Relaxed structures from a DFT study of interstitial O in ZrO2 (P21/c)

They can include metastable forms, forms that only their symmetry keeps from distorting, and reference structures, such as a clean host or a free molecule. Many lattices were held, and may come from another functional. Learned potentials proposed many of the starting structures, and made any amorphous part.

A supercell with the defect (97 O and 48 Zr atoms, charge +1, net moment 1 μB), relaxed in HSE06:
145
Lattice="-4.2917 -10.4497 -5.2508 4.2917 -10.4497 5.2508 -11.1685 5.2249 5.2802" pbc="T T T"
Zr -3.379 -10.22 -3.735
O -4.954 -9.129 -2.763
O -4.486 -11.813 -2.488
O -4.503 -6.577 -2.499
O -7.755 -9.562 -1.851
O -2.609 -14.773 -1.837
O -2.619 -9.545 -1.844
O -2.624 -4.252 -1.844
Zr -6.051 -10.68 -1.497
Zr -6.107 -5.501 -1.521
Zr -3.797 -13.292 -1.071
Zr -8.97 -8.085 -1.098
Zr -3.816 -8.06 -1.096
O -2.108 -17.356 -0.768
O -2.106 -12.154 -0.777
O -7.273 -6.967 -0.772
O -12.436 -6.917 -0.755
O -2.121 -6.913 -0.776
O -7.264 -12.141 -0.739
O -0.169 -19.572 -0.144
O -5.373 -14.411 -0.109
O -0.225 -14.386 -0.122
O -10.541 -9.174 -0.111
O -5.373 -9.185 -0.113
O -0.225 -9.165 -0.131
O -10.544 -3.952 -0.101
O -5.441 -4.008 -0.105
O -0.26 -3.931 -0.112
O -4.918 -11.722 0.143
O -10.086 -6.5 0.141
O -4.933 -6.513 0.136
O -3.05 -3.521 0.746
O -3.042 -13.965 0.806
O -8.194 -8.761 0.791
O -3.037 -8.74 0.79
O -13.333 -3.504 0.824
O -8.218 -3.514 0.803
Zr -1.33 -18.057 1.1
Zr -6.487 -12.832 1.126
Zr -1.341 -12.83 1.097
Zr -11.647 -7.612 1.123
Zr -6.495 -7.623 1.122
Zr -1.339 -7.614 1.105
Zr -11.635 -2.379 1.139
Zr -6.531 -2.388 1.141
Zr -1.299 -2.474 1.197
Zr -4.254 -15.456 1.54
Zr 0.913 -15.44 1.52
Zr -9.394 -10.226 1.549
Zr -4.238 -10.225 1.536
Zr 0.911 -10.208 1.496
Zr -9.403 -5.008 1.54
Zr -4.242 -5.015 1.543
Zr 0.931 -5.021 1.527
Zr -4.219 0.189 1.516
O -2.554 -16.592 1.85
O -2.533 -11.343 1.843
O -7.7 -11.363 1.881
O -12.858 -6.129 1.866
O -7.695 -6.135 1.853
O -2.537 -6.13 1.857
O -2.575 -1.034 1.932
O -7.712 -0.897 1.862
O -0.705 -14.362 2.506
O -5.815 -14.334 2.52
O -10.963 -9.104 2.523
O -5.807 -9.104 2.521
O -0.637 -9.119 2.504
O -10.961 -3.876 2.529
O -5.801 -3.881 2.512
O -0.65 -3.897 2.524
O -5.794 1.32 2.499
O -5.36 -17.032 2.766
O -10.51 -11.788 2.771
O -5.355 -11.786 2.768
O -0.21 -11.816 2.767
O -10.52 -6.561 2.77
O -5.355 -6.562 2.766
O -0.206 -6.564 2.76
O -10.526 -1.324 2.78
O -5.371 -1.339 2.768
O 1.776 -9.389 3.283
O -8.622 -14.763 3.428
O -3.498 -14.794 3.431
O -8.622 -9.531 3.431
O -3.474 -9.545 3.426
O -8.62 -4.307 3.413
O -3.459 -4.305 3.41
O -8.636 0.922 3.435
Zr -6.909 -10.653 3.747
Zr -1.782 -10.677 3.738
Zr -12.08 -5.439 3.749
Zr -6.922 -5.435 3.739
Zr -6.925 -0.21 3.74
Zr -6.918 -15.897 3.752
Zr -12.064 -10.663 3.761
Zr -1.777 -5.459 3.752
Zr -12.095 -0.208 3.76
Zr 0.286 -13.386 4.137
Zr -4.684 -13.286 4.165
Zr -9.775 -13.241 4.177
Zr -4.676 -8.055 4.169
Zr -9.826 -8.049 4.171
Zr 0.48 -8.034 4.159
Zr -9.828 -2.829 4.159
Zr -4.668 -2.822 4.157
Zr -9.837 2.402 4.178
O 2.061 -12.122 4.408
O -2.976 -12.173 4.469
O -8.108 -12.129 4.512
O -8.131 -6.909 4.499
O -2.97 -6.937 4.482
O -8.128 -1.691 4.484
O 1.797 -10.895 4.943
O -1.064 -9.204 5.126
O -6.225 -3.945 5.134
O -6.243 -9.165 5.154
O -0.676 -11.78 5.395
O -10.929 -11.692 5.403
O -5.782 -11.709 5.401
O -10.942 -6.48 5.401
O -5.784 -6.489 5.389
O -0.636 -6.506 5.385
O -10.945 -1.258 5.405
O -5.789 -1.264 5.391
O -11.039 3.964 5.389
O 1.249 -8.721 6.048
O -9.035 -3.535 6.011
O -3.888 -3.518 6.041
O -9.057 -8.733 6.057
O -3.903 -8.741 6.055
O -9.08 1.717 6.064
Zr -7.348 -2.377 6.349
Zr -7.356 -7.6 6.374
Zr -2.19 -7.634 6.37
Zr -5.118 -10.211 6.802
Zr -5.057 -5.006 6.766
O -8.565 -11.337 7.134
O -3.381 -6.132 7.103
O -8.552 -0.91 7.117
O -8.556 -6.125 7.154
O -6.684 -9.085 7.788
O -6.637 -3.872 7.753
O -6.189 -6.546 8.016
Zr -7.654 -5.296 8.916
